Relaxed surfaces of Ba2ScSbO6 (Fm-3m)

Miller indices refer to the conventional cell with roughly a = 8.2 Å. A slab's termination, or an adsorbate's site, needn't be the most stable one. Unless it was free, the lattice is the bulk crystal's, which may come from another functional.

A (100) slab (6 Ba, 18 O, 3 Sb and 3 Sc atoms), relaxed in r2SCAN with the first 10 atoms held:
30
Lattice="5.8131 0 0 0 5.8131 0 0 0 26.1338" pbc="T T F"
Sb 0 0 12.011
O 1.413 1.413 12.011
O 4.401 1.413 12.011
Sc 2.907 2.907 12.011
O 1.413 4.401 12.011
O 4.401 4.401 12.011
O 0 0 14.008
Ba 2.907 0 14.066
Ba 0 2.907 14.066
O 2.907 2.907 14.123
O 1.508 1.508 7.918
O 4.305 1.508 7.918
O 1.508 4.305 7.918
O 4.305 4.305 7.918
Sc 0 0 7.953
Sb 2.907 2.907 8.007
Ba 2.907 0 9.899
Ba 0 2.907 9.899
O 2.907 2.907 9.95
O 0 0 9.97
O 1.497 1.497 16.141
O 4.316 1.497 16.141
Sb 2.907 2.907 16.136
O 1.497 4.316 16.141
O 4.316 4.316 16.141
Sc 0 0 16.197
Ba 2.907 0 18.072
Ba 0 2.907 18.072
O 2.907 2.907 18.128
O 0 0 18.201

A (311) slab (20 Ba, 60 O, 10 Sb and 10 Sc atoms), relaxed in r2SCAN:
100
Lattice="5.8131 0 0 0 19.28 0 0 0 28.1937" pbc="T T F"
Sb 0 2.031 7.886
O 0.752 12.605 8.25
O 5.061 12.605 8.25
O 1.469 3.039 8.609
O 4.344 3.039 8.609
Ba 0 17.52 8.615
O 0 8.05 8.668
Ba 2.907 8.048 8.677
O 2.907 17.721 8.664
Sc 2.907 4.385 9.301
Sc 0 14.109 9.335
O 0 0.754 9.424
O 1.481 5.79 9.725
O 4.332 5.79 9.725
Ba 0 10.505 9.657
O 1.469 15.439 9.692
O 4.344 15.439 9.692
Ba 2.907 0.854 9.791
O 2.907 10.383 9.772
Sb 0 7.016 10.31
Sb 2.907 16.674 10.312
Ba 2.907 12.97 10.791
Ba 0 3.586 11.026
O 1.457 17.928 11.003
O 4.356 17.928 11.003
O 2.907 3.564 11.097
O 1.424 8.233 11.077
O 4.389 8.233 11.077
O 0 13.19 11.093
Sc 2.907 9.652 11.58
Sc 0 19.275 11.648
O 1.494 1.388 12.133
O 4.319 1.388 12.133
O 0 6.077 12.128
O 2.907 15.766 12.112
O 1.408 11.043 12.236
O 4.405 11.043 12.236
Ba 2.907 6.186 12.256
Ba 0 15.796 12.276
Sb 2.907 2.624 12.858
Sb 0 12.269 12.872
Ba 0 8.751 13.42
O 1.487 3.881 13.486
O 4.326 3.881 13.486
O 1.408 13.538 13.5
O 4.405 13.538 13.5
O 0 18.434 13.528
Ba 2.907 18.387 13.486
O 2.907 8.823 13.618
Sc 0 5.258 14.097
Sc 2.907 14.898 14.097
O 2.907 1.693 14.575
O 1.487 6.636 14.708
O 4.326 6.636 14.708
O 0 11.363 14.665
Ba 2.907 11.409 14.708
O 1.408 16.259 14.694
O 4.405 16.259 14.694
Ba 0 1.765 14.774
Sb 2.907 7.893 15.336
Sb 0 17.527 15.322
Ba 2.907 4.33 15.938
Ba 0 14 15.918
O 1.408 18.753 15.958
O 4.405 18.753 15.958
O 0 4.439 16.066
O 1.494 9.128 16.061
O 4.319 9.128 16.061
O 2.907 14.03 16.081
Sc 0 10.521 16.546
Sc 2.907 0.865 16.613
O 1.424 2.284 17.117
O 4.389 2.284 17.117
O 2.907 6.952 17.097
O 0 16.607 17.1
Ba 0 6.93 17.167
O 1.457 11.869 17.191
O 4.356 11.869 17.191
Ba 2.907 16.826 17.403
Sb 0 3.5 17.883
Sb 2.907 13.122 17.882
O 2.907 0.133 18.421
Ba 2.907 9.662 18.403
Ba 0 0.011 18.537
O 1.481 4.726 18.469
O 4.332 4.726 18.469
O 1.469 14.357 18.501
O 4.344 14.357 18.501
O 0 9.762 18.769
Sc 2.907 6.131 18.893
Sc 0 15.687 18.859
O 0 2.467 19.525
Ba 2.907 2.469 19.517
O 2.907 12.076 19.53
O 1.469 7.478 19.585
O 4.344 7.478 19.585
Ba 0 12.277 19.579
O 0.752 17.191 19.944
O 5.061 17.191 19.944
Sb 0 8.485 20.308

A (110) slab (8 Ba, 24 O, 4 Sb and 4 Sc atoms), relaxed in r2SCAN:
40
Lattice="5.8131 0 0 0 8.221 0 0 0 27.5076" pbc="T T F"
O 1.504 4.111 8.184
O 4.021 0 8.309
Ba 2.871 2.034 9.241
Ba 2.871 6.187 9.241
Sc 5.528 0 9.422
O 5.775 2.129 9.418
O 5.775 6.092 9.418
Sb 0.15 4.111 9.503
O 4.25 4.111 10.505
O 1.625 0 10.733
O 1.305 4.111 11.047
O 4.458 0 11.106
Sb 2.88 0 12.286
Ba 0.007 2.03 12.322
O 2.916 2.004 12.293
Sc 2.935 4.111 12.305
Ba 0.007 6.191 12.322
O 2.916 6.217 12.293
O 1.369 0 13.597
O 4.536 4.111 13.663
O 4.183 0 13.845
O 1.537 4.111 13.91
Sc 5.784 0 15.202
Ba 2.9 2.08 15.185
O 5.803 2.107 15.215
Sb 0.027 4.111 15.222
Ba 2.9 6.141 15.185
O 5.803 6.114 15.215
O 4.261 4.111 16.402
O 1.602 0 16.46
O 1.282 4.111 16.775
O 4.47 0 17.003
Sb 2.756 0 18.005
O 2.945 1.982 18.09
Sc 3.192 4.111 18.085
O 2.945 6.239 18.09
Ba 0.036 2.077 18.267
Ba 0.036 6.144 18.267
O 4.699 4.111 19.199
O 1.402 0 19.323

A (210) slab (12 Ba, 36 O, 6 Sb and 6 Sc atoms), relaxed in r2SCAN:
60
Lattice="8.221 0 0 -4.1105 9.1914 0 0 0 26.8297" pbc="T T F"
O 4.067 3.824 7.962
Ba 2.125 8.53 8.079
O 2.016 5.678 8.563
O -2.072 5.467 8.84
O 4.272 0.835 8.926
O -0.232 1.055 8.875
Sb 4.092 5.453 8.895
Sc -0.029 5.661 9.058
Ba 2.138 2.499 9.367
O 4.041 7.299 9.477
Ba 6.097 2.732 9.697
O 0.047 7.369 9.88
Sc 0.049 0.082 10.563
O 0.097 4.443 10.572
Sb 4.106 0.02 10.682
O 2.124 0.057 10.699
O 4.009 4.723 10.685
O 2.011 9.1 10.746
O 4.133 1.834 11.525
Ba -2.101 6.498 11.621
Ba 2.092 6.472 11.649
O -0.004 1.863 11.662
O 6.229 3.729 12.384
Sb 0.008 3.665 12.46
O 1.996 3.676 12.526
Sc 4.091 3.65 12.499
O 4.166 8.153 12.537
O -0.049 8.342 12.479
O -0.009 5.504 13.251
Ba 2.021 0.93 13.418
Ba 6.2 0.908 13.411
O 4.12 5.526 13.578
O -0.055 2.877 14.292
Sc 0.02 7.379 14.33
O 2.114 7.354 14.303
O 4.16 2.688 14.35
O -2.119 7.301 14.446
Sb 4.102 7.365 14.37
Ba -2.01 4.532 15.209
Ba 2.019 4.558 15.181
O 4.114 9.167 15.168
O 4.088 0.004 15.305
Sb 4.115 1.818 16.148
O 6.097 1.782 16.131
O 2.1 1.93 16.084
O 0.101 6.306 16.145
Sc -0.049 1.756 16.267
O 4.014 6.586 16.258
O 4.064 3.661 16.949
Ba -1.986 8.297 17.133
O 0.07 3.73 17.352
Ba 1.972 8.531 17.463
Sc 4.14 5.369 17.771
O 3.949 1.003 17.904
Sb 0.019 5.577 17.935
O 0.232 0.783 17.955
O -2.038 5.563 17.99
O 2.094 5.352 18.267
Ba 1.986 2.5 18.751
O 0.044 7.206 18.867
